Relaxed structures from a DFT study of CC(O)CHC(CF3)O adsorbed on Ru(0001)

They can include metastable forms and reference structures, such as a clean host or a free molecule. Learned potentials proposed many of the starting structures, and made any amorphous part.

A slab (C5F3HO2Ru100), relaxed in rev-vdW-DF2 with the first 50 atoms held:
111
Lattice="13.5531 0 0 -6.7765 11.7373 0 0 0 25" pbc="T T F"
Ru 0 1.565 6
Ru 2.711 1.565 6
Ru 5.421 1.565 6
Ru 8.132 1.565 6
Ru 10.842 1.565 6
Ru -1.355 3.912 6
Ru 1.355 3.912 6
Ru 4.066 3.912 6
Ru 6.777 3.912 6
Ru 9.487 3.912 6
Ru -2.711 6.26 6
Ru 0 6.26 6
Ru 2.711 6.26 6
Ru 5.421 6.26 6
Ru 8.132 6.26 6
Ru -4.066 8.607 6
Ru -1.355 8.607 6
Ru 1.355 8.607 6
Ru 4.066 8.607 6
Ru 6.776 8.607 6
Ru -5.421 10.955 6
Ru -2.711 10.955 6
Ru 0 10.955 6
Ru 2.711 10.955 6
Ru 5.421 10.955 6
Ru 1.355 0.782 8.138
Ru 4.066 0.782 8.138
Ru 6.777 0.782 8.138
Ru 9.487 0.782 8.138
Ru 12.198 0.782 8.138
Ru 0 3.13 8.138
Ru 2.711 3.13 8.138
Ru 5.421 3.13 8.138
Ru 8.132 3.13 8.138
Ru 10.843 3.13 8.138
Ru -1.355 5.477 8.138
Ru 1.355 5.477 8.138
Ru 4.066 5.477 8.138
Ru 6.777 5.477 8.138
Ru 9.487 5.477 8.138
Ru -2.711 7.825 8.138
Ru 0 7.825 8.138
Ru 2.711 7.825 8.138
Ru 5.421 7.825 8.138
Ru 8.132 7.825 8.138
Ru -4.066 10.172 8.138
Ru -1.355 10.172 8.138
Ru 1.355 10.172 8.138
Ru 4.066 10.172 8.138
Ru 6.777 10.172 8.138
Ru 2.715 6.262 10.234
Ru -0.001 1.559 10.272
Ru 2.717 1.559 10.283
Ru 5.42 1.568 10.275
Ru 8.131 1.565 10.277
Ru 10.839 1.56 10.275
Ru -1.359 3.91 10.273
Ru 1.363 3.886 10.263
Ru 4.063 3.917 10.296
Ru 6.773 3.913 10.278
Ru 9.482 3.912 10.274
Ru -2.716 6.262 10.276
Ru -0.019 6.277 10.273
Ru 5.409 6.259 10.287
Ru 8.13 6.258 10.275
Ru -4.062 8.604 10.278
Ru -1.354 8.611 10.284
Ru 1.343 8.603 10.29
Ru 4.078 8.603 10.275
Ru 6.787 8.612 10.277
Ru -5.423 10.955 10.28
Ru -2.705 10.954 10.285
Ru -0.001 10.955 10.275
Ru 2.709 10.955 10.273
Ru 5.425 10.958 10.27
Ru 1.349 0.761 12.337
Ru 4.087 0.755 12.337
Ru 6.774 0.791 12.347
Ru 9.482 0.781 12.339
Ru 12.196 0.782 12.343
Ru -0.037 3.114 12.318
Ru 5.449 3.141 12.346
Ru 8.127 3.129 12.341
Ru 10.839 3.126 12.339
Ru 1.271 5.422 12.295
Ru -1.402 5.454 12.333
Ru 6.762 5.485 12.344
Ru 9.481 5.474 12.344
Ru -2.716 7.823 12.342
Ru 8.143 7.815 12.341
Ru 5.475 7.855 12.342
Ru -4.063 10.17 12.338
Ru -1.346 10.174 12.345
Ru 1.367 10.186 12.346
Ru 4.08 10.176 12.339
Ru 6.774 10.177 12.341
Ru 2.701 3.113 12.408
Ru 4.12 5.46 12.436
Ru 2.729 7.954 12.37
Ru 0.014 7.808 12.461
C 2.664 6.321 13.516
O 2.663 3.276 14.439
C 1.494 6.153 14.396
O 0.572 7.125 14.389
C 1.978 3.867 15.365
C 1.378 5.115 15.381
F 1.126 1.822 16.217
H 0.727 5.342 16.227
C 1.801 2.946 16.579
F 3.002 2.557 17.062
F 1.115 3.522 17.591

A slab (C5F3HO2Ru100), relaxed in rev-vdW-DF2 with the first 50 atoms held:
111
Lattice="13.5531 0 0 -6.7765 11.7373 0 0 0 25" pbc="T T F"
Ru 0 1.565 6
Ru 2.711 1.565 6
Ru 5.421 1.565 6
Ru 8.132 1.565 6
Ru 10.842 1.565 6
Ru -1.355 3.912 6
Ru 1.355 3.912 6
Ru 4.066 3.912 6
Ru 6.777 3.912 6
Ru 9.487 3.912 6
Ru -2.711 6.26 6
Ru 0 6.26 6
Ru 2.711 6.26 6
Ru 5.421 6.26 6
Ru 8.132 6.26 6
Ru -4.066 8.607 6
Ru -1.355 8.607 6
Ru 1.355 8.607 6
Ru 4.066 8.607 6
Ru 6.776 8.607 6
Ru -5.421 10.955 6
Ru -2.711 10.955 6
Ru 0 10.955 6
Ru 2.711 10.955 6
Ru 5.421 10.955 6
Ru 1.355 0.782 8.138
Ru 4.066 0.782 8.138
Ru 6.777 0.782 8.138
Ru 9.487 0.782 8.138
Ru 12.198 0.782 8.138
Ru 0 3.13 8.138
Ru 2.711 3.13 8.138
Ru 5.421 3.13 8.138
Ru 8.132 3.13 8.138
Ru 10.843 3.13 8.138
Ru -1.355 5.477 8.138
Ru 1.355 5.477 8.138
Ru 4.066 5.477 8.138
Ru 6.777 5.477 8.138
Ru 9.487 5.477 8.138
Ru -2.711 7.825 8.138
Ru 0 7.825 8.138
Ru 2.711 7.825 8.138
Ru 5.421 7.825 8.138
Ru 8.132 7.825 8.138
Ru -4.066 10.172 8.138
Ru -1.355 10.172 8.138
Ru 1.355 10.172 8.138
Ru 4.066 10.172 8.138
Ru 6.777 10.172 8.138
Ru 0.002 1.569 10.273
Ru 2.707 1.554 10.275
Ru 5.422 1.559 10.273
Ru 8.132 1.566 10.277
Ru 10.844 1.571 10.274
Ru -1.351 3.912 10.274
Ru 1.353 3.917 10.278
Ru 4.052 3.911 10.279
Ru 6.786 3.914 10.271
Ru 9.493 3.912 10.271
Ru 2.719 6.25 10.274
Ru -2.708 6.257 10.275
Ru 0.012 6.256 10.287
Ru 5.425 6.264 10.276
Ru 8.137 6.257 10.275
Ru -4.067 8.609 10.279
Ru -1.365 8.605 10.275
Ru 1.338 8.617 10.257
Ru 4.069 8.601 10.289
Ru 6.771 8.603 10.282
Ru -5.425 10.954 10.279
Ru -2.712 10.952 10.271
Ru -0.001 10.961 10.277
Ru 2.713 10.958 10.267
Ru 5.423 10.95 10.278
Ru 1.349 0.782 12.339
Ru 4.065 0.78 12.338
Ru 6.778 0.783 12.341
Ru 9.489 0.79 12.336
Ru 12.199 0.793 12.336
Ru 0.013 3.136 12.346
Ru 2.705 3.064 12.339
Ru 5.424 3.065 12.319
Ru 8.154 3.116 12.333
Ru 10.846 3.132 12.341
Ru -1.339 5.477 12.345
Ru 9.505 5.473 12.334
Ru -2.716 7.815 12.337
Ru 8.162 7.84 12.33
Ru -0.055 7.856 12.335
Ru -4.067 10.17 12.338
Ru -1.36 10.168 12.333
Ru 1.327 10.211 12.324
Ru 4.087 10.228 12.332
Ru 6.776 10.186 12.346
Ru 1.304 5.441 12.428
Ru 4.198 5.384 12.433
Ru 6.78 5.445 12.36
Ru 2.655 7.947 12.378
Ru 5.464 7.882 12.524
C 2.765 6.183 13.552
O 5.568 5.516 14.14
C 3.153 7.338 14.365
C 5.684 6.841 14.48
O 2.239 8.258 14.525
C 4.551 7.704 14.604
F 7.957 6.453 15.19
H 4.678 8.615 15.195
C 6.796 7.076 15.504
F 7.065 8.393 15.663
F 6.407 6.59 16.709

A slab (C5F3HO2Ru100), relaxed in rev-vdW-DF2 with the first 50 atoms held:
111
Lattice="13.5531 0 0 -6.7765 11.7373 0 0 0 25" pbc="T T F"
Ru 0 1.565 6
Ru 2.711 1.565 6
Ru 5.421 1.565 6
Ru 8.132 1.565 6
Ru 10.842 1.565 6
Ru -1.355 3.912 6
Ru 1.355 3.912 6
Ru 4.066 3.912 6
Ru 6.777 3.912 6
Ru 9.487 3.912 6
Ru -2.711 6.26 6
Ru 0 6.26 6
Ru 2.711 6.26 6
Ru 5.421 6.26 6
Ru 8.132 6.26 6
Ru -4.066 8.607 6
Ru -1.355 8.607 6
Ru 1.355 8.607 6
Ru 4.066 8.607 6
Ru 6.776 8.607 6
Ru -5.421 10.955 6
Ru -2.711 10.955 6
Ru 0 10.955 6
Ru 2.711 10.955 6
Ru 5.421 10.955 6
Ru 1.355 0.782 8.138
Ru 4.066 0.782 8.138
Ru 6.777 0.782 8.138
Ru 9.487 0.782 8.138
Ru 12.198 0.782 8.138
Ru 0 3.13 8.138
Ru 2.711 3.13 8.138
Ru 5.421 3.13 8.138
Ru 8.132 3.13 8.138
Ru 10.843 3.13 8.138
Ru -1.355 5.477 8.138
Ru 1.355 5.477 8.138
Ru 4.066 5.477 8.138
Ru 6.777 5.477 8.138
Ru 9.487 5.477 8.138
Ru -2.711 7.825 8.138
Ru 0 7.825 8.138
Ru 2.711 7.825 8.138
Ru 5.421 7.825 8.138
Ru 8.132 7.825 8.138
Ru -4.066 10.172 8.138
Ru -1.355 10.172 8.138
Ru 1.355 10.172 8.138
Ru 4.066 10.172 8.138
Ru 6.777 10.172 8.138
Ru 0 1.547 10.25
Ru 2.712 1.566 10.272
Ru 5.425 1.567 10.272
Ru 8.136 1.569 10.273
Ru 10.843 1.584 10.289
Ru -1.362 3.916 10.259
Ru 1.356 3.919 10.291
Ru 4.072 3.916 10.278
Ru 6.78 3.91 10.28
Ru 9.495 3.91 10.29
Ru -2.731 6.257 10.266
Ru 0.013 6.26 10.286
Ru 2.704 6.259 10.281
Ru 5.415 6.261 10.282
Ru 8.12 6.266 10.274
Ru -4.074 8.617 10.267
Ru -1.355 8.612 10.271
Ru 1.358 8.615 10.273
Ru 4.061 8.605 10.279
Ru 6.774 8.606 10.272
Ru 5.413 10.947 10.269
Ru -5.418 10.955 10.277
Ru -2.71 10.955 10.282
Ru 0.002 10.957 10.277
Ru 2.71 10.96 10.277
Ru 1.356 0.721 12.333
Ru 12.188 0.716 12.33
Ru 4.086 0.76 12.332
Ru 6.783 0.784 12.341
Ru 9.498 0.801 12.346
Ru 5.462 3.132 12.333
Ru 8.149 3.132 12.348
Ru 4.082 5.499 12.338
Ru 6.769 5.475 12.341
Ru 9.431 5.511 12.339
Ru -2.721 7.835 12.336
Ru 2.702 7.837 12.341
Ru 5.417 7.826 12.339
Ru 8.135 7.827 12.338
Ru -0.008 7.852 12.339
Ru -4.072 10.172 12.339
Ru -1.353 10.176 12.339
Ru 1.363 10.188 12.345
Ru 4.058 10.166 12.339
Ru 6.766 10.174 12.338
Ru 0.055 3.044 12.386
Ru 2.755 3.133 12.363
Ru 1.338 5.49 12.428
Ru -1.396 5.638 12.358
Ru 10.815 3.122 12.457
C -1.348 4.074 13.577
C -0.07 4.01 14.306
O 2.742 2.891 14.45
O 0.725 5.061 14.405
C 0.351 2.656 14.649
C 1.716 2.321 14.936
H -0.415 1.986 15.043
F 3.176 0.653 15.828
C 2 1.273 16.03
F 1.028 0.333 16.085
F 2.051 1.885 17.239

A slab (C5F3HO2Ru100), relaxed in rev-vdW-DF2 with the first 50 atoms held:
111
Lattice="13.5531 0 0 -6.7765 11.7373 0 0 0 25" pbc="T T F"
Ru 0 1.565 6
Ru 2.711 1.565 6
Ru 5.421 1.565 6
Ru 8.132 1.565 6
Ru 10.842 1.565 6
Ru -1.355 3.912 6
Ru 1.355 3.912 6
Ru 4.066 3.912 6
Ru 6.777 3.912 6
Ru 9.487 3.912 6
Ru -2.711 6.26 6
Ru 0 6.26 6
Ru 2.711 6.26 6
Ru 5.421 6.26 6
Ru 8.132 6.26 6
Ru -4.066 8.607 6
Ru -1.355 8.607 6
Ru 1.355 8.607 6
Ru 4.066 8.607 6
Ru 6.776 8.607 6
Ru -5.421 10.955 6
Ru -2.711 10.955 6
Ru 0 10.955 6
Ru 2.711 10.955 6
Ru 5.421 10.955 6
Ru 1.355 0.782 8.138
Ru 4.066 0.782 8.138
Ru 6.777 0.782 8.138
Ru 9.487 0.782 8.138
Ru 12.198 0.782 8.138
Ru 0 3.13 8.138
Ru 2.711 3.13 8.138
Ru 5.421 3.13 8.138
Ru 8.132 3.13 8.138
Ru 10.843 3.13 8.138
Ru -1.355 5.477 8.138
Ru 1.355 5.477 8.138
Ru 4.066 5.477 8.138
Ru 6.777 5.477 8.138
Ru 9.487 5.477 8.138
Ru -2.711 7.825 8.138
Ru 0 7.825 8.138
Ru 2.711 7.825 8.138
Ru 5.421 7.825 8.138
Ru 8.132 7.825 8.138
Ru -4.066 10.172 8.138
Ru -1.355 10.172 8.138
Ru 1.355 10.172 8.138
Ru 4.066 10.172 8.138
Ru 6.777 10.172 8.138
Ru 0.001 1.569 10.277
Ru 2.71 1.563 10.279
Ru 5.412 1.569 10.275
Ru 8.125 1.555 10.286
Ru 10.851 1.56 10.284
Ru -1.361 3.917 10.278
Ru 1.357 3.914 10.282
Ru 4.061 3.914 10.273
Ru 6.77 3.919 10.275
Ru 9.493 3.917 10.275
Ru -2.709 6.265 10.273
Ru -0.001 6.263 10.274
Ru 2.708 6.254 10.276
Ru 5.423 6.259 10.272
Ru 8.13 6.259 10.277
Ru -4.063 8.608 10.275
Ru -1.355 8.61 10.273
Ru 1.355 8.617 10.284
Ru 4.059 8.609 10.279
Ru 6.781 8.605 10.27
Ru 5.421 10.95 10.264
Ru -5.422 10.961 10.268
Ru -2.712 10.953 10.271
Ru 0 10.955 10.277
Ru 2.706 10.963 10.266
Ru 1.371 0.77 12.341
Ru 4.068 0.778 12.341
Ru 6.716 0.811 12.339
Ru 0.027 3.147 12.334
Ru 2.714 3.129 12.34
Ru 5.417 3.126 12.339
Ru 8.078 3.158 12.323
Ru -1.359 5.493 12.332
Ru 1.351 5.487 12.337
Ru 4.065 5.484 12.337
Ru 6.774 5.483 12.343
Ru 9.486 5.492 12.335
Ru -2.711 7.829 12.34
Ru 0.007 7.835 12.344
Ru 2.713 7.78 12.336
Ru 5.428 7.818 12.339
Ru 8.137 7.821 12.336
Ru 6.803 10.148 12.33
Ru -4.064 10.175 12.338
Ru -1.347 10.172 12.347
Ru 9.483 0.897 12.434
Ru 10.815 3.138 12.37
Ru 1.276 10.133 12.423
Ru 4.156 10.108 12.373
Ru 12.276 0.771 12.476
C 2.685 10.945 13.534
O 10.374 1.997 14.133
C 11.573 1.363 14.415
C 4.85 11.659 14.53
C 3.589 10.84 14.701
F -0.792 3.397 14.973
H 5.678 11.263 15.124
C -1.129 2.144 15.418
F 0.03 1.509 15.699
O 3.433 10.118 15.68
F 11.751 2.316 16.573
